Relaxed point defects in CdSiPAs (Cc)

Each is one defect in a periodic cell, named by the atoms that it adds and removes. Nearby atoms may have rearranged, and its site needn't be the most stable one. Unless it was free, the lattice is the bulk crystal's, which may come from another functional.

One P vacancy (As12Cd12P11Si12, charge +3), relaxed in r2SCAN:
47
Lattice="4.0705 -8.2124 -5.3164 4.1453 -8.2124 5.3728 -8.2157 -8.2124 -0.0565" pbc="T T T"
As -2.231 -13.595 -4.066
P -1.895 -17.307 -3.989
As 1.826 -9.372 -3.929
Si -2.092 -15.48 -2.675
Si 2.022 -11.367 -2.671
Cd 2.119 -7.019 -2.669
Cd -1.983 -19.467 -2.624
Cd 2.117 -15.316 -2.642
Cd -2.056 -11.577 -2.484
P -3.938 -15.616 -1.387
P 4.321 -15.618 -1.364
P 0.184 -11.48 -1.359
As -4.309 -11.076 -1.396
P -4.06 -7.452 -1.396
P 0.236 -19.715 -1.305
As -0.141 -15.23 -1.311
As 3.924 -11.17 -1.292
As -0.176 -7.004 -1.301
P 0.174 -3.266 -1.314
Si 4.544 -17.558 -0.343
Cd -0.309 -17.56 -0.172
Cd -4.07 -13.404 -0.094
Si -0.041 -21.528 -0.002
Cd 4.262 -13.438 0.019
Si -0.075 -13.273 0.009
Cd 0.032 -9.312 -0.01
Si -4.152 -9.219 0.032
Si 4.026 -9.201 0.009
Cd -3.999 -5.254 0.037
Si 0.009 -5.055 0.036
Cd 0.098 -1.072 0.031
As 1.914 -13.548 1.287
P -1.907 -13.093 1.264
As -2.208 -9.347 1.332
P 2.203 -9.034 1.287
P -1.83 -4.948 1.314
As -2.329 -17.544 1.409
P 6.377 -13.085 1.365
As 1.936 -5.263 1.363
Cd -2.057 -15.214 2.628
Si -2.087 -11.286 2.598
Cd 2.243 -11.224 2.61
Si 2.075 -7.217 2.63
Si -2.097 -19.501 2.659
Si 1.91 -14.97 3.07
As -4.271 -15.254 4.004
As -0.139 -11.266 3.954

One P vacancy (As12Cd12P11Si12, charge -3), relaxed in r2SCAN:
47
Lattice="4.0705 -8.2124 -5.3164 4.1453 -8.2124 5.3728 -8.2157 -8.2124 -0.0565" pbc="T T T"
P -1.903 -17.261 -4.004
P 2.246 -13.155 -3.966
As 1.94 -9.462 -3.999
As -2.424 -13.287 -3.733
Si -2.121 -15.395 -2.701
Cd -2.044 -19.416 -2.64
Cd 2.123 -15.366 -2.616
Si 2.015 -11.35 -2.616
Cd 2.056 -7.176 -2.639
As -4.042 -11.033 -1.588
P 0.083 -11.568 -1.491
P 0.182 -19.859 -1.446
P 0.246 -3.319 -1.355
P 4.31 -15.729 -1.28
P -3.95 -15.623 -1.345
As -0.191 -15.343 -1.305
As 3.913 -11.198 -1.216
As -0.205 -7.004 -1.232
P -4.035 -7.247 -1.081
Cd -4.01 -13.273 -0.136
Cd 0 -9.411 -0.077
Si -0.006 -21.581 0.018
Cd 0.052 -17.698 -0.017
Si -0.003 -13.334 -0.05
Si -4.177 -9.226 -0.02
Cd 0.116 -1.153 0
Si 4.043 -17.56 0.086
Cd 4.167 -13.536 0.057
Si 4.027 -9.219 0.062
Si 0.028 -5.08 0.068
Cd -4.219 -5.057 0.257
As -2.244 -17.643 1.31
P -1.836 -13.219 1.262
P 6.352 -13.188 1.343
P 2.179 -9.083 1.322
As 1.882 -13.664 1.361
As -2.229 -9.448 1.36
As 1.97 -5.289 1.391
Cd 2.015 -17.725 1.76
Si -1.984 -19.569 2.649
Si -2.022 -11.42 2.637
Cd 2.221 -11.342 2.602
Cd -1.89 -15.38 2.675
Si 2.026 -7.275 2.689
Si 1.919 -15.5 2.939
As -0.038 -11.233 3.942
As -4.221 -15.324 3.974

One P vacancy (As12Cd12P11Si12, charge +1), relaxed in r2SCAN:
47
Lattice="4.0705 -8.2124 -5.3164 4.1453 -8.2124 5.3728 -8.2157 -8.2124 -0.0565" pbc="T T T"
As -2.216 -13.572 -4.071
As 1.841 -9.373 -3.967
Cd -1.98 -19.458 -2.679
Si -2.079 -15.472 -2.68
Cd 2.152 -15.312 -2.668
Si 2.017 -11.325 -2.68
Cd 2.139 -7.091 -2.629
Cd -2.047 -11.488 -2.521
P -3.906 -15.593 -1.356
As -4.313 -11.109 -1.364
P -3.873 -7.404 -1.401
As -0.181 -7.032 -1.41
P 0.21 -19.707 -1.304
P 4.288 -15.578 -1.285
As -0.123 -15.22 -1.331
P 0.191 -11.46 -1.346
As 3.939 -11.124 -1.308
P 0.166 -3.283 -1.336
Cd -0.199 -17.527 -0.112
Cd -3.996 -5.196 -0.077
Si -0.049 -21.526 0.014
Si 4.09 -17.391 0.034
Cd -4.056 -13.406 -0.004
Cd 4.165 -13.382 0.044
Si -0.032 -13.271 0.011
Si -4.14 -9.17 -0.033
Cd 0.041 -9.248 -0.026
Si 4.041 -9.185 0.037
Si -0.055 -5.102 -0.029
Cd 0.074 -1.078 -0.002
P -1.867 -13.12 1.306
As -2.218 -9.373 1.329
P -5.957 -9.067 1.285
P 2.207 -9.028 1.324
P -1.862 -4.93 1.293
As -2.296 -17.566 1.419
As 1.887 -13.521 1.361
P 6.354 -13.133 1.37
As 1.867 -5.299 1.355
Si 2.068 -15.575 2.555
Si -2.058 -11.299 2.644
Si -2.086 -19.54 2.654
Cd -1.924 -15.264 2.717
Cd 2.168 -11.21 2.659
Si 2.033 -7.229 2.689
As -4.248 -15.235 3.98
As -0.146 -11.111 4.012

One P vacancy (As12Cd12P11Si12, charge -1), relaxed in r2SCAN:
47
Lattice="4.0705 -8.2124 -5.3164 4.1453 -8.2124 5.3728 -8.2157 -8.2124 -0.0565" pbc="T T T"
P -1.904 -17.337 -3.991
P 2.232 -13.121 -3.985
As 1.855 -9.438 -4.03
As -2.369 -13.354 -3.729
Cd -1.838 -9.846 -3.202
Si -2.103 -15.456 -2.715
Cd 2.177 -15.333 -2.68
Cd 2.05 -7.171 -2.655
Cd -1.992 -19.507 -2.595
Si 2.014 -11.311 -2.632
As -4.04 -11.045 -1.601
P 0.067 -11.453 -1.502
P -3.936 -15.651 -1.381
As -0.138 -15.247 -1.365
P 0.259 -19.782 -1.29
P 4.28 -15.74 -1.273
As -0.24 -7.009 -1.305
P 0.256 -3.304 -1.34
As 3.922 -11.204 -1.226
P -4.047 -7.269 -1.115
Cd -0.185 -17.568 -0.171
Cd -4.016 -13.335 -0.184
Si -0.073 -13.26 -0.07
Si 3.977 -17.643 0.026
Cd 4.145 -13.54 0.048
Cd 0.049 -9.331 -0.014
Si -4.18 -9.225 -0.026
Si 4.057 -9.22 0.049
Si -0.005 -5.084 0.034
Cd 0.087 -1.129 0.013
Si -0.001 -21.582 0.085
Cd -4.199 -5.079 0.213
As 1.839 -13.67 1.323
P -1.889 -13.175 1.254
P 6.332 -13.173 1.349
P 2.234 -9.089 1.345
As -2.254 -17.592 1.409
As -2.232 -9.426 1.352
As 1.953 -5.321 1.36
Si -2.005 -11.381 2.638
Cd 2.273 -11.364 2.583
Si -1.982 -19.575 2.653
Cd -1.924 -15.285 2.711
Si 2.038 -7.279 2.717
Si 1.856 -15.544 2.865
As -0.005 -11.28 3.882
As -4.223 -15.281 4.006

One P vacancy (As12Cd12P11Si12, charge +2, atomic moments summing to 0.4 μB), relaxed in r2SCAN:
47
Lattice="4.0705 -8.2124 -5.3164 4.1453 -8.2124 5.3728 -8.2157 -8.2124 -0.0565" pbc="T T T"
P -1.899 -17.291 -3.988
As -2.258 -13.557 -4.025
As 1.849 -9.367 -3.94
Si -2.097 -15.467 -2.668
Cd 2.123 -15.337 -2.667
Si 2.035 -11.352 -2.665
Cd -1.99 -19.458 -2.632
Cd 2.103 -7.024 -2.638
Cd -2.051 -11.496 -2.474
P -3.94 -15.612 -1.378
P 4.327 -15.607 -1.367
As -4.324 -11.076 -1.384
As -0.198 -7.013 -1.355
P 0.229 -19.707 -1.305
As -0.136 -15.222 -1.323
P 0.199 -11.463 -1.347
As 3.931 -11.161 -1.275
P -4.009 -7.354 -1.302
P 0.165 -3.264 -1.323
Si 4.527 -17.542 -0.331
Cd -0.264 -17.541 -0.147
Cd -4.059 -13.399 -0.076
Si -0.051 -21.52 0.01
Si -0.042 -13.273 0.011
Cd 0.051 -9.261 -0.022
Si -4.174 -9.177 -0.003
Si 4.035 -9.195 0.026
Si -0.022 -5.078 -0.006
Cd 0.106 -1.061 0.013
Cd 4.173 -13.446 0.056
Cd -4.008 -5.214 0.087
P -1.892 -13.117 1.268
As -2.218 -9.368 1.304
P 2.213 -9.031 1.314
As 1.914 -5.254 1.342
P -1.824 -4.941 1.323
As -2.311 -17.543 1.416
As 1.881 -13.545 1.353
P 6.346 -13.099 1.353
Si -2.102 -19.513 2.649
Si -2.09 -11.299 2.59
Cd 2.211 -11.229 2.621
Si 2.079 -7.198 2.629
Cd -1.978 -15.234 2.688
Si 1.947 -15.398 2.788
As -4.255 -15.234 3.99
As -0.152 -11.255 3.966

One P vacancy (As12Cd12P11Si12, charge -2, atomic moments summing to 0.4 μB), relaxed in r2SCAN:
47
Lattice="4.0705 -8.2124 -5.3164 4.1453 -8.2124 5.3728 -8.2157 -8.2124 -0.0565" pbc="T T T"
P -1.904 -17.299 -4.003
P 2.241 -13.147 -3.97
As 1.884 -9.455 -4.001
As -2.395 -13.329 -3.715
Si -2.106 -15.437 -2.696
Cd -2.018 -19.458 -2.619
Cd 2.144 -15.359 -2.649
Si 2.008 -11.345 -2.615
Cd 2.05 -7.175 -2.643
As -4.036 -11.032 -1.608
P 0.072 -11.543 -1.495
P 0.216 -19.827 -1.364
P -3.943 -15.639 -1.362
P 4.303 -15.731 -1.288
As -0.158 -15.307 -1.321
As -0.226 -7.02 -1.262
P 0.251 -3.319 -1.342
As 3.919 -11.201 -1.222
P -4.049 -7.245 -1.081
Cd -4 -13.297 -0.171
Si -0.024 -13.304 -0.05
Cd 0.016 -9.4 -0.058
Cd -0.021 -17.636 -0.045
Si 4.026 -17.599 0.028
Si -4.175 -9.225 -0.025
Cd 0.089 -1.15 0.017
Si -0.002 -21.59 0.058
Cd 4.162 -13.539 0.05
Si 4.047 -9.221 0.056
Si 0.01 -5.092 0.054
Cd -4.211 -5.057 0.256
P -1.858 -13.206 1.261
P 2.206 -9.08 1.325
As -2.249 -17.621 1.363
As 1.873 -13.646 1.351
P 6.34 -13.186 1.351
As -2.229 -9.446 1.359
As 1.971 -5.299 1.366
Cd 2.07 -17.777 1.822
Si -2.016 -11.41 2.639
Cd 2.254 -11.334 2.593
Si -1.984 -19.575 2.656
Cd -1.908 -15.339 2.697
Si 2.042 -7.27 2.695
Si 1.875 -15.477 2.917
As -0.018 -11.265 3.908
As -4.221 -15.312 3.995

One P vacancy (As12Cd12P11Si12, charge -4, atomic moments summing to 0.4 μB), relaxed in r2SCAN:
47
Lattice="4.0705 -8.2124 -5.3164 4.1453 -8.2124 5.3728 -8.2157 -8.2124 -0.0565" pbc="T T T"
As 1.829 -9.44 -4.06
P -1.925 -17.275 -4.003
As -2.383 -13.323 -3.774
Cd -1.997 -10.064 -3.147
Si -2.11 -15.41 -2.707
Si 1.979 -11.299 -2.662
Cd 2.032 -7.195 -2.65
Cd -2.018 -19.421 -2.59
Cd 2.151 -15.337 -2.626
P 0.047 -11.497 -1.493
As -4.112 -11.072 -1.517
P 0.206 -19.729 -1.351
P -3.95 -15.642 -1.376
P 0.228 -3.27 -1.383
P 4.308 -15.748 -1.288
As -0.179 -15.324 -1.309
As -0.235 -6.974 -1.276
As 3.875 -11.196 -1.233
P -4.009 -7.303 -1.16
Cd -3.996 -13.34 -0.143
Si -0.002 -13.304 -0.066
Cd 0.04 -9.333 -0.062
Si -0.007 -21.535 0.01
Cd 4.133 -13.555 0.032
Si -4.188 -9.218 -0.01
Si 0.029 -5.046 0.034
Cd 0.058 -1.096 -0.001
Si 4.055 -9.226 0.059
Cd 0.455 -17.513 0.185
Si 3.776 -17.548 0.169
Cd -4.193 -5.104 0.162
As -2.133 -17.655 1.208
P -1.842 -13.217 1.254
P 6.341 -13.189 1.332
As -2.227 -9.444 1.348
P 2.216 -9.043 1.337
P -1.831 -4.913 1.32
As 1.862 -13.692 1.38
As 1.993 -5.238 1.355
Si -2.007 -19.551 2.61
Cd -1.891 -15.42 2.635
Si -2.047 -11.418 2.636
Cd 2.162 -11.33 2.612
Si 2.005 -7.209 2.675
Si 1.921 -15.678 2.793
As -4.22 -15.262 3.936
As -0.098 -11.201 3.96

One As vacancy (As11Cd12P12Si12, charge +3), relaxed in r2SCAN:
47
Lattice="4.0705 -8.2124 -5.3164 4.1453 -8.2124 5.3728 -8.2157 -8.2124 -0.0565" pbc="T T T"
As 1.819 -9.424 -3.968
Cd -2.125 -19.433 -2.764
Cd 2.241 -15.378 -2.731
Si 2.029 -11.35 -2.657
Cd 2.092 -7.158 -2.68
Cd -1.958 -10.905 -2.528
Si -1.965 -15.892 -2.359
P 0.134 -19.588 -1.409
P -3.924 -15.665 -1.377
As -0.055 -15.173 -1.404
P 0.173 -11.56 -1.393
As -4.287 -11.189 -1.389
P -3.949 -7.413 -1.354
P 4.322 -15.612 -1.296
As 3.92 -11.181 -1.259
As -0.173 -7.038 -1.337
P 0.181 -3.27 -1.34
Si -0.5 -21.376 -0.352
Cd -3.74 -5.187 -0.174
Cd -4.021 -13.459 -0.055
Cd 0.104 -9.34 -0.053
Cd 0.008 -17.468 0.038
Si 4.058 -17.404 0.037
Si -0.046 -13.284 0.049
Si -4.088 -9.241 -0.035
Si 0.017 -5.094 -0.021
Cd -0.01 -1.112 0.027
Cd 4.111 -13.465 0.068
Si 4.045 -9.236 0.059
P -5.973 -9 1.21
P 2.203 -17.155 1.284
P -1.888 -13.166 1.294
As -2.166 -9.421 1.301
P 2.219 -9.051 1.342
As 1.939 -5.302 1.32
P -1.769 -4.953 1.34
As -2.244 -17.553 1.355
As 1.865 -13.431 1.43
P 6.372 -13.137 1.406
Si -2.09 -19.481 2.642
Si -2.073 -11.351 2.606
Si 2.03 -15.388 2.696
Cd -1.957 -15.287 2.688
Si 2.035 -7.227 2.656
Cd 2.094 -11.159 2.781
As -4.249 -15.232 3.993
As -0.243 -11.162 4.09

One As vacancy (As11Cd12P12Si12, charge -3), relaxed in r2SCAN:
47
Lattice="4.0705 -8.2124 -5.3164 4.1453 -8.2124 5.3728 -8.2157 -8.2124 -0.0565" pbc="T T T"
Cd -0.499 -13.449 -4.771
As 1.855 -9.366 -3.972
Cd -1.928 -11.587 -3.169
Si -2.028 -15.215 -3.034
Cd -1.982 -19.416 -2.719
Si 1.996 -11.332 -2.674
Cd 2.051 -15.274 -2.628
Cd 2.176 -7.056 -2.625
P -3.81 -15.646 -1.481
As -4.162 -11.203 -1.546
P 0.141 -19.711 -1.35
P 0.123 -11.506 -1.385
P 4.283 -15.614 -1.338
As -0.229 -15.273 -1.312
As 3.931 -11.127 -1.313
P -3.932 -7.324 -1.26
As -0.163 -7.03 -1.332
P 0.187 -3.286 -1.321
Cd -4.006 -13.471 -0.115
Si -4.117 -9.269 -0.118
Cd 0.066 -17.522 -0.004
Si 4.054 -17.404 0.036
Cd 4.15 -13.407 0.025
Si -0.04 -13.316 -0.023
Cd 0.054 -9.333 0.004
Si 4.063 -9.147 0.02
Si -0.051 -5.09 0.027
Cd 0.084 -1.042 -0.02
Si 0.183 -21.429 0.244
P -5.909 -9.079 1.2
P -1.861 -13.13 1.312
P 6.334 -13.118 1.318
As -2.22 -9.382 1.329
As 1.926 -5.306 1.34
P -1.914 -4.906 1.251
As -2.224 -17.598 1.359
P 2.244 -17.238 1.366
As 1.88 -13.479 1.375
P 2.241 -9.063 1.367
Si -2.073 -19.574 2.639
Si 2.015 -15.418 2.714
Cd -1.966 -15.313 2.716
Si -2.088 -11.303 2.681
Si 2.085 -7.222 2.696
Cd 2.089 -11.226 2.772
As -4.237 -15.144 4.067
As -0.185 -11.219 4.112

One As vacancy (As11Cd12P12Si12, charge +1), relaxed in r2SCAN:
47
Lattice="4.0705 -8.2124 -5.3164 4.1453 -8.2124 5.3728 -8.2157 -8.2124 -0.0565" pbc="T T T"
P -1.89 -17.248 -4.007
As 1.846 -9.386 -3.982
Si -2.162 -15.35 -2.824
Si 2.022 -11.319 -2.676
Cd -1.981 -19.456 -2.632
Cd 2.073 -15.343 -2.617
Cd -1.988 -10.959 -2.559
Cd 2.056 -7.094 -2.647
P -3.945 -15.607 -1.46
As -0.256 -15.24 -1.386
P 0.166 -11.538 -1.398
As -4.301 -11.183 -1.372
P -3.978 -7.412 -1.362
P 0.22 -19.757 -1.281
P 4.282 -15.614 -1.323
As 3.934 -11.152 -1.293
As -0.208 -7.067 -1.314
P 0.181 -3.309 -1.347
Cd -3.794 -5.174 -0.166
Cd 0.004 -17.529 -0.05
Si 4.07 -17.396 0.036
Cd -4.043 -13.477 -0.049
Cd 4.155 -13.441 0.044
Si -0.065 -13.326 -0.016
Cd 0.07 -9.356 0.005
Si -4.14 -9.231 -0.016
Si 4.081 -9.185 -0.013
Si 0.001 -5.114 0.003
Cd 0.081 -1.134 0.019
Si -0.007 -21.582 0.066
As -2.23 -17.584 1.326
P 2.193 -17.17 1.268
P -1.879 -13.148 1.29
As -2.208 -9.407 1.349
P 2.254 -9.025 1.307
As 1.855 -13.46 1.377
P 6.363 -13.14 1.366
As 1.925 -5.291 1.373
P -1.796 -4.95 1.351
Si -2.086 -19.534 2.627
Si 2.007 -15.395 2.688
Cd -2 -15.304 2.656
Si -2.077 -11.352 2.656
Cd 2.148 -11.172 2.701
Si 2.046 -7.231 2.687
As -4.238 -15.284 4.018
As -0.17 -11.135 4.039

One As vacancy (As11Cd12P12Si12, charge -1), loosely relaxed in r2SCAN:
47
Lattice="4.0705 -8.2124 -5.3164 4.1453 -8.2124 5.3728 -8.2157 -8.2124 -0.0565" pbc="T T T"
Cd -1.511 -13.601 -4.788
As 1.888 -9.359 -3.985
Cd -2.063 -19.417 -2.809
Cd 2.107 -15.209 -2.75
Si 2.064 -11.364 -2.758
Si -1.87 -15.336 -2.744
Cd 2.213 -7.057 -2.68
Cd -1.934 -10.981 -2.5
P 0.101 -19.641 -1.517
P 4.268 -15.669 -1.364
P -3.788 -15.613 -1.45
P 0.242 -11.56 -1.403
As -4.276 -11.198 -1.371
As -0.123 -7.019 -1.381
P 0.218 -3.285 -1.363
As 3.954 -11.196 -1.328
As -0.047 -15.338 -1.23
P -3.943 -7.292 -1.218
Si 0.115 -21.423 -0.156
Cd 0.112 -9.318 -0.064
Si -4.107 -9.211 -0.057
Cd 0.093 -17.62 0.029
Cd -4.002 -13.495 -0.016
Cd 4.24 -13.475 0.031
Si 0.021 -13.337 0.002
Si 4.115 -9.215 -0.029
Si -0.047 -5.091 -0.015
Cd 0.106 -1.048 -0.042
Si 4.066 -17.442 0.054
P -1.96 -4.884 1.126
As -2.194 -17.606 1.329
P -1.811 -13.121 1.295
P 6.487 -13.133 1.271
As -2.146 -9.367 1.307
P 2.266 -9.101 1.314
P -5.921 -9.007 1.253
As 1.891 -5.33 1.326
P 2.237 -17.17 1.371
As 1.941 -13.439 1.39
Si -2.044 -19.571 2.593
Si 2.035 -7.268 2.639
Cd -1.897 -15.32 2.663
Si -2.035 -11.292 2.661
Si 2.005 -15.35 2.757
Cd 2.032 -11.231 2.862
As -4.242 -15.218 3.909
As -0.264 -11.348 4.298

One As vacancy (As11Cd12P12Si12, charge +2, atomic moments summing to 0.4 μB), relaxed in r2SCAN:
47
Lattice="4.0705 -8.2124 -5.3164 4.1453 -8.2124 5.3728 -8.2157 -8.2124 -0.0565" pbc="T T T"
As 1.848 -9.409 -3.981
Cd -2.068 -19.436 -2.721
Si 2.033 -11.338 -2.669
Si -2.038 -15.507 -2.635
Cd 2.132 -15.354 -2.647
Cd 2.103 -7.15 -2.647
Cd -1.961 -10.94 -2.517
P 0.177 -19.621 -1.372
P -3.912 -15.642 -1.418
P 0.188 -11.552 -1.386
As -4.294 -11.197 -1.382
P -3.957 -7.417 -1.362
P 4.302 -15.628 -1.313
As -0.13 -15.264 -1.314
As 3.929 -11.174 -1.272
As -0.175 -7.047 -1.329
P 0.176 -3.281 -1.326
Si -0.448 -21.419 -0.31
Cd -3.76 -5.19 -0.167
Cd -4.035 -13.484 -0.06
Si 4.071 -17.409 0.041
Cd 4.106 -13.471 0.048
Si -0.035 -13.319 0.011
Cd 0.086 -9.345 -0.031
Si -4.122 -9.242 -0.032
Si 4.064 -9.211 0.018
Si 0.01 -5.104 -0.004
Cd 0.01 -17.509 0.066
Cd 0.067 -1.113 0.053
P 2.221 -17.175 1.3
P -1.877 -13.153 1.275
As -2.186 -9.399 1.314
P 2.235 -9.054 1.321
P -5.945 -9.031 1.278
As 1.933 -5.303 1.348
P -1.781 -4.96 1.35
As -2.252 -17.568 1.357
As 1.864 -13.443 1.422
P 6.344 -13.145 1.395
Si -2.098 -19.5 2.646
Si -2.059 -11.344 2.602
Si 2.03 -15.394 2.698
Cd -1.964 -15.281 2.664
Si 2.027 -7.243 2.653
Cd 2.12 -11.166 2.755
As -4.25 -15.259 3.984
As -0.214 -11.158 4.071

One As vacancy (As11Cd12P12Si12, charge -2, atomic moments summing to 0.4 μB), loosely relaxed in r2SCAN:
47
Lattice="4.0705 -8.2124 -5.3164 4.1453 -8.2124 5.3728 -8.2157 -8.2124 -0.0565" pbc="T T T"
Cd -1.695 -13.382 -4.522
As 1.885 -9.366 -3.987
Cd -2.038 -19.424 -2.833
Si -1.908 -15.374 -2.752
Cd 2.091 -15.211 -2.747
Si 2.067 -11.357 -2.724
Cd -1.88 -11.212 -2.713
Cd 2.206 -7.064 -2.677
P 0.101 -19.635 -1.514
P 4.273 -15.663 -1.378
P -3.799 -15.633 -1.443
As -4.217 -11.188 -1.429
As -0.116 -7.012 -1.369
P 0.218 -3.286 -1.363
P 0.265 -11.521 -1.342
As 3.983 -11.18 -1.331
As -0.069 -15.331 -1.235
P -3.894 -7.292 -1.223
Si 0.065 -21.432 -0.164
Cd -3.986 -13.464 -0.056
Si -4.098 -9.217 -0.092
Cd 0.122 -17.608 0.046
Si 4.063 -17.442 0.035
Cd 4.221 -13.467 0.019
Si 0.028 -13.324 0.004
Cd 0.083 -9.299 -0.038
Si 4.12 -9.211 -0.006
Si -0.055 -5.082 -0.002
Cd 0.097 -1.044 -0.045
P -1.961 -4.873 1.147
P -5.915 -9.029 1.218
As -2.18 -17.595 1.345
P -1.811 -13.125 1.299
P 6.452 -13.132 1.274
As -2.168 -9.368 1.316
P 2.264 -9.111 1.317
As 1.907 -5.33 1.303
P 2.268 -17.193 1.386
As 1.944 -13.461 1.39
Si -2.032 -19.568 2.605
Si 2.038 -7.27 2.619
Si 2.028 -15.387 2.746
Cd -1.867 -15.306 2.708
Si -2.03 -11.293 2.66
Cd 2.027 -11.236 2.842
As -4.252 -15.218 3.894
As -0.254 -11.348 4.274

One As vacancy (As11Cd12P12Si12, charge -4, atomic moments summing to 0.4 μB), loosely relaxed in r2SCAN:
47
Lattice="4.0705 -8.2124 -5.3164 4.1453 -8.2124 5.3728 -8.2157 -8.2124 -0.0565" pbc="T T T"
Cd -0.41 -13.539 -4.907
As 1.863 -9.369 -3.97
Si -2.045 -14.982 -3.193
Cd -2.081 -11.705 -3.223
Cd -1.961 -19.352 -2.696
Si 1.982 -11.341 -2.68
Cd 2.043 -15.281 -2.587
Cd 2.212 -7.061 -2.586
P -3.786 -15.65 -1.457
P 0.071 -11.538 -1.455
As -4.186 -11.183 -1.468
As -0.281 -15.229 -1.362
As -0.16 -7.027 -1.353
P 0.172 -19.733 -1.307
P 4.283 -15.634 -1.324
As 3.913 -11.134 -1.306
P -3.916 -7.355 -1.334
P 0.184 -3.28 -1.304
Cd -4.033 -13.493 -0.09
Cd 0.019 -9.359 -0.064
Si -4.14 -9.239 -0.09
Cd 0.045 -17.484 -0.042
Si 4.056 -17.429 0.045
Cd 4.237 -13.414 0.034
Si -0.042 -13.316 -0.038
Si 4.015 -9.143 0.023
Si -0.042 -5.094 0.034
Cd 0.103 -1.009 -0.032
Si 0.36 -21.384 0.431
P -5.914 -8.966 1.226
As 1.909 -13.492 1.341
P -1.856 -13.129 1.318
As -2.216 -9.373 1.337
P 2.178 -9.105 1.346
P -1.907 -4.922 1.257
As -2.252 -17.609 1.358
P 2.243 -17.283 1.358
P 6.417 -13.115 1.357
As 1.906 -5.307 1.39
Si -2.062 -19.568 2.669
Si 2.031 -15.443 2.669
Cd -2.019 -15.321 2.733
Si -2.093 -11.307 2.693
Si 2.085 -7.269 2.71
Cd 2.095 -11.253 2.769
As -4.259 -15.097 4.109
As -0.175 -11.246 4.119

One Cd vacancy (As12Cd11P12Si12, charge -2), loosely relaxed in r2SCAN:
47
Lattice="4.0705 -8.2124 -5.3164 4.1453 -8.2124 5.3728 -8.2157 -8.2124 -0.0565" pbc="T T T"
P -1.891 -17.237 -4.026
As -2.254 -13.494 -3.987
P 2.2 -13.172 -3.986
As 1.843 -9.395 -3.991
Cd -2.039 -11.1 -2.8
Si 1.988 -11.328 -2.667
Cd -1.899 -19.383 -2.573
Si -2.06 -15.417 -2.641
Cd 2.111 -7.115 -2.65
Cd 1.97 -15.34 -2.533
P -3.936 -15.608 -1.375
P 0.137 -11.501 -1.385
As -4.288 -11.141 -1.378
P -3.923 -7.395 -1.387
P 0.189 -3.286 -1.357
P 4.279 -15.611 -1.33
As 3.925 -11.125 -1.317
As -0.183 -7.031 -1.334
P 0.235 -19.609 -1.195
As -0.248 -15.427 -1.106
Si -0.016 -21.505 -0.043
Cd -4.043 -13.408 -0.02
Cd 4.163 -13.409 0.024
Si -0.065 -13.332 -0.044
Cd 0.047 -9.321 0.002
Si -4.139 -9.197 -0.031
Cd -4.06 -5.207 -0.025
Si -0.035 -5.087 0.015
Cd 0.073 -1.092 0.007
Si 4.018 -17.391 0.055
Si 4.115 -9.192 0.055
As -2.033 -17.657 1.117
P 2.108 -17.173 1.181
P 6.366 -13.172 1.347
P -1.861 -13.147 1.319
P 2.252 -9.024 1.319
As 1.873 -13.461 1.361
As -2.218 -9.398 1.362
As 1.897 -5.245 1.401
Cd -1.936 -15.443 2.54
Si -2.067 -19.51 2.586
Si 2.047 -15.448 2.628
Si -2.104 -11.349 2.699
Cd 2.139 -11.191 2.702
Si 2.043 -7.217 2.679
As -4.215 -15.26 3.942
As -0.135 -11.13 4.02

One Cd vacancy (As12Cd11P12Si12, charge -1, atomic moments summing to 0.5 μB), loosely relaxed in r2SCAN:
47
Lattice="4.0705 -8.2124 -5.3164 4.1453 -8.2124 5.3728 -8.2157 -8.2124 -0.0565" pbc="T T T"
P -1.884 -17.216 -4.032
As -2.226 -13.482 -3.96
P 2.197 -13.163 -3.987
As 1.849 -9.378 -3.998
Cd -2.033 -11.088 -2.772
Si 1.98 -11.318 -2.677
Cd -1.987 -19.368 -2.632
Si -2.055 -15.415 -2.629
Cd 2.099 -7.122 -2.628
Cd 1.968 -15.315 -2.52
P -3.935 -15.608 -1.374
P 0.138 -11.48 -1.378
As -4.283 -11.147 -1.37
P -3.925 -7.398 -1.392
P 0.183 -3.275 -1.353
P 0.174 -19.75 -1.306
P 4.279 -15.606 -1.336
As 3.904 -11.136 -1.312
As -0.199 -7.038 -1.337
As -0.254 -15.407 -1.081
Si -0.015 -21.555 0.044
Si 4.032 -17.384 0.044
Cd -4.028 -13.412 -0.027
Cd 4.156 -13.417 0.022
Si -0.058 -13.305 -0.037
Cd 0.063 -9.307 0.017
Si -4.136 -9.199 -0.036
Si 4.125 -9.198 0.044
Cd -4.05 -5.216 -0.03
Si -0.047 -5.083 0.007
Cd 0.085 -1.091 0.015
As -2.015 -17.68 1.105
P 2.118 -17.196 1.168
P -1.866 -13.141 1.327
P 2.273 -9.026 1.332
As 1.876 -13.457 1.363
P 6.344 -13.179 1.367
As -2.22 -9.366 1.37
As 1.904 -5.253 1.378
Cd -1.91 -15.446 2.526
Si -2.063 -19.515 2.603
Si 2.026 -15.45 2.612
Si -2.064 -11.32 2.684
Cd 2.139 -11.193 2.702
Si 2.043 -7.21 2.683
As -4.204 -15.243 3.934
As -0.132 -11.131 4.037
